Relaxed structures: Ag2Cu3Se4

In Ag2Cu3Se4, one Ag atom in 8 (site 1 of 2) was replaced by Li, Mg or Ca. All runs used one cell of 36 atoms, in which the atoms and the lattice relaxed.

Li substituting for Ag (site 1 of 2) in Ag2Cu3Se4 (P-43m), 1 in 8, relaxed in PBEsol (VASP):
{"group": "I-43m", "cell": {"a": 11.414}, "sites": [["Ag", "6b", 0, 0, 0.5], ["Ag", "8c", 0.242, 0.242, 0.758], ["Cu", "12d", 0, 0.25, 0.5], ["Cu", "12e", 0, 0, 0.2494], ["Li", "2a", 0, 0, 0], ["Se", "8c", 0.1183, 0.1183, 0.8817], ["Se", "24g", 0.1256, 0.1256, 0.3711]]}

Mg substituting for Ag (site 1 of 2) in Ag2Cu3Se4 (P-43m), 1 in 8, relaxed in PBEsol (VASP):
{"group": "I-43m", "cell": {"a": 11.479}, "sites": [["Ag", "6b", 0, 0, 0.5], ["Ag", "8c", 0.2472, 0.2472, 0.7528], ["Cu", "12d", 0, 0.25, 0.5], ["Cu", "12e", 0, 0, 0.2527], ["Mg", "2a", 0, 0, 0], ["Se", "8c", 0.1229, 0.1229, 0.8771], ["Se", "24g", 0.1255, 0.1255, 0.3734]]}

Ca substituting for Ag (site 1 of 2) in Ag2Cu3Se4 (P-43m), 1 in 8, relaxed in PBEsol (VASP):
{"group": "I-43m", "cell": {"a": 11.547}, "sites": [["Ag", "6b", 0, 0, 0.5], ["Ag", "8c", 0.2485, 0.2485, 0.2485], ["Ca", "2a", 0, 0, 0], ["Cu", "12d", 0, 0.25, 0.5], ["Cu", "12e", 0, 0, 0.2567], ["Se", "8c", 0.1286, 0.1286, 0.8714], ["Se", "24g", 0.125, 0.3748, 0.6252]]}
